Relaxed surfaces of Mn2B3 (Cmcm)

Miller indices refer to the conventional cell with roughly a = 2.9 Å, b = 17.9 Å, c = 3.0 Å. A slab's termination, or an adsorbate's site, needn't be the most stable one. Unless it was free, the lattice is the bulk crystal's, which may come from another functional.

A (111) slab (60 B and 40 Mn atoms), relaxed in r2SCAN with the first 52 atoms held:
100
Lattice="8.4588 0 0 -1.0606 9.19 0 0 0 24.3723" pbc="T T F"
B 3.734 2.845 5.978
B 7.963 2.845 5.978
Mn 1.545 3.417 6.017
Mn 5.774 3.417 6.017
Mn -0.566 5.016 6.106
Mn 3.663 5.016 6.106
B 1.61 5.627 6.299
B 5.839 5.627 6.299
B 2.682 0.027 6.694
B 6.911 0.027 6.694
B 2.652 1.708 6.657
B 6.881 1.708 6.657
Mn 0.483 0.907 6.798
Mn 4.712 0.907 6.798
B 0.497 6.494 7.257
B 4.727 6.494 7.257
Mn 2.575 7.353 7.446
Mn 6.805 7.353 7.446
B 0.489 8.209 7.415
B 4.718 8.209 7.415
B 1.61 2.495 8.006
B 5.84 2.495 8.006
Mn 3.687 3.156 8.118
Mn 7.917 3.156 8.118
Mn 1.555 4.784 8.277
Mn 5.785 4.784 8.277
B -0.545 5.447 8.294
B 3.684 5.447 8.294
B -0.539 8.935 8.693
B 3.69 8.935 8.693
Mn 2.625 0.618 8.86
Mn 6.855 0.618 8.86
B 0.539 1.474 8.957
B 4.769 1.474 8.957
B 2.624 6.236 9.471
B 6.853 6.236 9.471
Mn 0.526 7.111 9.59
Mn 4.756 7.111 9.59
B 2.633 7.959 9.681
B 6.863 7.959 9.681
B 3.694 2.297 10.091
B 7.924 2.297 10.091
Mn 1.584 2.922 10.169
Mn 5.814 2.922 10.169
Mn 3.686 4.558 10.346
Mn 7.915 4.558 10.346
B 1.576 5.184 10.423
B 5.805 5.184 10.423
B 1.576 8.711 10.833
B 5.805 8.711 10.833
Mn 0.514 0.369 10.924
Mn 4.743 0.369 10.924
B 2.645 1.246 11.05
B 6.874 1.246 11.05
B 0.507 5.99 11.57
B 4.736 5.99 11.57
Mn 2.634 6.869 11.67
Mn 6.863 6.869 11.67
B 0.508 7.719 11.769
B 4.738 7.719 11.769
B 1.588 2.047 12.215
B 5.818 2.047 12.215
Mn 3.706 2.668 12.302
Mn 7.935 2.668 12.302
Mn 1.564 4.31 12.471
Mn 5.793 4.31 12.471
B -0.551 4.954 12.515
B 3.678 4.954 12.515
B -0.545 8.468 12.928
B 3.684 8.468 12.928
Mn 2.636 0.101 12.993
Mn 6.865 0.101 12.993
B 0.527 1.002 13.18
B 4.757 1.002 13.18
B 2.615 5.753 13.674
B 6.845 5.753 13.674
Mn 0.543 6.64 13.718
Mn 4.772 6.64 13.718
B 2.612 7.5 13.886
B 6.841 7.5 13.886
B 3.744 1.818 14.444
B 7.973 1.818 14.444
Mn 1.632 2.431 14.42
Mn 5.861 2.431 14.42
Mn 3.714 4.088 14.552
Mn 7.943 4.088 14.552
B 1.571 4.715 14.72
B 5.8 4.715 14.72
Mn -0.467 9.041 15.092
Mn 3.763 9.041 15.092
B 2.654 0.754 15.185
B 6.884 0.754 15.185
B 1.598 8.262 15.231
B 5.828 8.262 15.231
B 0.484 5.561 15.728
B 4.714 5.561 15.728
Mn 2.672 6.395 15.792
Mn 6.901 6.395 15.792
B 0.472 7.203 15.919
B 4.701 7.203 15.919

A (111) slab with O added as an adsorbate (60 B, 40 Mn and 1 O atoms, net moment 0.2 μB), relaxed in r2SCAN with the first 52 atoms held:
101
Lattice="8.4588 0 0 -1.0606 9.19 0 0 0 24.3723" pbc="T T F"
B 3.734 2.845 5.978
B 7.963 2.845 5.978
Mn 1.545 3.417 6.017
Mn 5.774 3.417 6.017
Mn -0.566 5.016 6.106
Mn 3.663 5.016 6.106
B 1.61 5.627 6.299
B 5.839 5.627 6.299
B 2.682 0.027 6.694
B 6.911 0.027 6.694
B 2.652 1.708 6.657
B 6.881 1.708 6.657
Mn 0.483 0.907 6.798
Mn 4.712 0.907 6.798
B 0.497 6.494 7.257
B 4.727 6.494 7.257
Mn 2.575 7.353 7.446
Mn 6.805 7.353 7.446
B 0.489 8.209 7.415
B 4.718 8.209 7.415
B 1.61 2.495 8.006
B 5.84 2.495 8.006
Mn 3.687 3.156 8.118
Mn 7.917 3.156 8.118
Mn 1.555 4.784 8.277
Mn 5.785 4.784 8.277
B -0.545 5.447 8.294
B 3.684 5.447 8.294
B -0.539 8.935 8.693
B 3.69 8.935 8.693
Mn 2.625 0.618 8.86
Mn 6.855 0.618 8.86
B 0.539 1.474 8.957
B 4.769 1.474 8.957
B 2.624 6.236 9.471
B 6.853 6.236 9.471
Mn 0.526 7.111 9.59
Mn 4.756 7.111 9.59
B 2.633 7.959 9.681
B 6.863 7.959 9.681
B 3.694 2.297 10.091
B 7.924 2.297 10.091
Mn 1.584 2.922 10.169
Mn 5.814 2.922 10.169
Mn 3.686 4.558 10.346
Mn 7.915 4.558 10.346
B 1.576 5.184 10.423
B 5.805 5.184 10.423
B 1.576 8.711 10.833
B 5.805 8.711 10.833
Mn 0.514 0.369 10.924
Mn 4.743 0.369 10.924
B 2.644 1.247 11.048
B 6.874 1.247 11.048
B 0.508 5.993 11.569
B 4.737 5.987 11.576
Mn 2.639 6.869 11.67
Mn 6.863 6.872 11.671
B 0.509 7.721 11.767
B 4.739 7.718 11.772
B 5.818 2.048 12.213
B 1.595 2.051 12.215
Mn 3.707 2.667 12.305
Mn 7.937 2.67 12.296
Mn 1.566 4.321 12.462
Mn 5.796 4.31 12.464
B 3.681 4.945 12.533
B -0.548 4.956 12.514
B -0.543 8.473 12.924
B 3.688 8.466 12.937
Mn 2.644 0.101 12.998
Mn 6.865 0.103 12.991
B 0.531 1.005 13.176
B 4.757 1.003 13.177
B 2.616 5.758 13.685
B 6.843 5.759 13.672
Mn 0.536 6.644 13.716
Mn 4.758 6.633 13.731
B 2.614 7.499 13.909
B 6.847 7.505 13.88
B 3.747 1.816 14.443
B 7.978 1.825 14.434
Mn 1.631 2.436 14.407
Mn 5.867 2.439 14.402
Mn 7.936 4.089 14.549
Mn 3.71 4.073 14.6
B 1.522 4.738 14.656
B 5.834 4.731 14.703
Mn -0.464 9.043 15.094
Mn 3.773 9.055 15.092
B 2.659 0.762 15.193
B 6.885 0.768 15.175
B 5.842 8.279 15.207
B 1.603 8.273 15.256
B 0.478 5.569 15.712
Mn 6.914 6.406 15.792
Mn 2.674 6.403 15.853
B 0.478 7.21 15.927
B 4.74 7.242 15.915
B 4.814 5.525 15.957
O 3.758 4.809 16.484

A (111) slab with O added as an adsorbate (60 B, 40 Mn and 1 O atoms, net moment 0.3 μB), relaxed in r2SCAN with the first 50 atoms held:
101
Lattice="8.4588 0 0 -1.0606 9.19 0 0 0 24.3723" pbc="T T F"
B 0.472 7.204 5.956
B 4.702 7.204 5.956
B 0.485 5.561 6.148
B 4.714 5.561 6.148
Mn 2.672 6.394 6.082
Mn 6.902 6.394 6.082
B 1.598 8.265 6.645
B 5.827 8.265 6.645
B 2.653 0.759 6.696
B 6.883 0.759 6.696
Mn -0.467 9.046 6.786
Mn 3.763 9.046 6.786
B 1.571 4.713 7.159
B 5.8 4.713 7.159
Mn 3.715 4.087 7.325
Mn 7.945 4.087 7.325
B 3.741 1.822 7.444
B 7.97 1.822 7.444
Mn 1.63 2.435 7.469
Mn 5.859 2.435 7.469
B 2.614 7.5 7.985
B 6.844 7.5 7.985
B 2.617 5.748 8.199
B 6.847 5.748 8.199
Mn 0.546 6.638 8.152
Mn 4.776 6.638 8.152
B 0.523 1.009 8.704
B 4.753 1.009 8.704
Mn 2.636 0.105 8.883
Mn 6.865 0.105 8.883
B -0.544 8.47 8.944
B 3.685 8.47 8.944
B -0.541 4.939 9.349
B 3.689 4.939 9.349
Mn 1.569 4.314 9.426
Mn 5.799 4.314 9.426
Mn 3.697 2.678 9.603
Mn 7.926 2.678 9.603
B 1.578 2.052 9.681
B 5.807 2.052 9.681
B 0.517 7.715 10.091
B 4.746 7.715 10.091
Mn 2.639 6.867 10.182
Mn 6.869 6.867 10.182
B 0.507 5.992 10.301
B 4.737 5.992 10.301
B 2.646 1.244 10.829
B 6.875 1.244 10.829
Mn 0.514 0.369 10.948
Mn 4.743 0.369 10.948
B 5.805 8.706 11.049
B 1.575 8.707 11.05
Mn 3.678 4.566 11.536
Mn 7.908 4.569 11.523
B 1.576 5.198 11.45
B 5.803 5.195 11.454
Mn 1.589 2.926 11.698
Mn 5.82 2.927 11.703
B 3.708 2.293 11.766
B 7.934 2.291 11.76
B 2.624 7.966 12.227
B 6.855 7.968 12.229
Mn 0.509 7.12 12.313
Mn 4.738 7.121 12.314
B 2.621 6.245 12.432
B 6.851 6.246 12.424
B 0.536 1.483 12.916
B 4.767 1.487 12.913
Mn 2.621 0.633 13.03
Mn 6.852 0.624 13.018
B -0.54 8.949 13.191
B 3.69 8.944 13.172
Mn 1.556 4.786 13.596
Mn 5.79 4.794 13.604
B -0.543 5.45 13.582
B 3.681 5.452 13.602
Mn 3.695 3.166 13.803
Mn 7.897 3.155 13.75
B 1.602 2.505 13.865
B 5.834 2.509 13.87
Mn 2.569 7.359 14.441
Mn 6.807 7.375 14.44
B 0.485 8.214 14.464
B 4.715 8.219 14.458
B 0.496 6.501 14.622
B 4.723 6.515 14.637
Mn 4.717 0.875 15.032
Mn 0.47 0.919 15.085
B 2.682 0.019 15.191
B 6.904 0.036 15.19
B 2.619 1.69 15.218
B 6.869 1.715 15.225
B 5.87 5.672 15.544
B 1.601 5.621 15.573
Mn 1.491 3.428 15.805
Mn -0.57 5.025 15.757
Mn 3.673 5.041 15.767
B 7.972 2.833 15.906
Mn 5.817 3.46 15.896
B 3.652 2.79 15.983
O 4.17 3.486 17.033

A (111) slab (60 B and 40 Mn atoms), relaxed in r2SCAN with the first 50 atoms held:
100
Lattice="8.4588 0 0 -1.0606 9.19 0 0 0 24.3723" pbc="T T F"
B 0.472 7.204 5.956
B 4.702 7.204 5.956
B 0.485 5.561 6.148
B 4.714 5.561 6.148
Mn 2.672 6.394 6.082
Mn 6.902 6.394 6.082
B 1.598 8.265 6.645
B 5.827 8.265 6.645
B 2.653 0.759 6.696
B 6.883 0.759 6.696
Mn -0.467 9.046 6.786
Mn 3.763 9.046 6.786
B 1.571 4.713 7.159
B 5.8 4.713 7.159
Mn 3.715 4.087 7.325
Mn 7.945 4.087 7.325
B 3.741 1.822 7.444
B 7.97 1.822 7.444
Mn 1.63 2.435 7.469
Mn 5.859 2.435 7.469
B 2.614 7.5 7.985
B 6.844 7.5 7.985
B 2.617 5.748 8.199
B 6.847 5.748 8.199
Mn 0.546 6.638 8.152
Mn 4.776 6.638 8.152
B 0.523 1.009 8.704
B 4.753 1.009 8.704
Mn 2.636 0.105 8.883
Mn 6.865 0.105 8.883
B -0.544 8.47 8.944
B 3.685 8.47 8.944
B -0.541 4.939 9.349
B 3.689 4.939 9.349
Mn 1.569 4.314 9.426
Mn 5.799 4.314 9.426
Mn 3.697 2.678 9.603
Mn 7.926 2.678 9.603
B 1.578 2.052 9.681
B 5.807 2.052 9.681
B 0.517 7.715 10.091
B 4.746 7.715 10.091
Mn 2.639 6.867 10.182
Mn 6.869 6.867 10.182
B 0.507 5.992 10.301
B 4.737 5.992 10.301
B 2.646 1.244 10.829
B 6.875 1.244 10.829
Mn 0.514 0.369 10.948
Mn 4.743 0.369 10.948
B 1.575 8.705 11.052
B 5.805 8.706 11.052
Mn 3.676 4.572 11.525
Mn 7.906 4.572 11.525
B 1.574 5.199 11.453
B 5.803 5.199 11.453
Mn 1.588 2.928 11.696
Mn 5.817 2.928 11.696
B 3.706 2.29 11.761
B 7.935 2.291 11.761
B 2.624 7.967 12.236
B 6.854 7.967 12.235
Mn 0.508 7.121 12.32
Mn 4.738 7.121 12.321
B 2.62 6.245 12.431
B 6.85 6.245 12.431
B 0.539 1.482 12.916
B 4.769 1.482 12.916
Mn 2.624 0.627 13.02
Mn 6.853 0.628 13.021
B -0.541 8.947 13.197
B 3.689 8.946 13.197
Mn 1.552 4.787 13.603
Mn 5.782 4.788 13.603
B -0.548 5.449 13.595
B 3.681 5.449 13.594
Mn 3.685 3.161 13.749
Mn 7.915 3.161 13.749
B 1.609 2.504 13.863
B 5.839 2.505 13.863
Mn 2.57 7.358 14.452
Mn 6.8 7.358 14.451
B 0.484 8.217 14.477
B 4.714 8.216 14.478
B 0.494 6.501 14.634
B 4.723 6.5 14.634
Mn 0.481 0.921 15.079
Mn 4.709 0.92 15.079
B 2.679 0.038 15.191
B 6.908 0.038 15.19
B 2.648 1.718 15.215
B 6.879 1.717 15.216
B 1.608 5.629 15.584
B 5.838 5.63 15.584
Mn -0.568 5.016 15.776
Mn 3.66 5.016 15.776
B 7.965 2.849 15.896
B 3.733 2.851 15.894
Mn 1.543 3.42 15.863
Mn 5.773 3.421 15.864
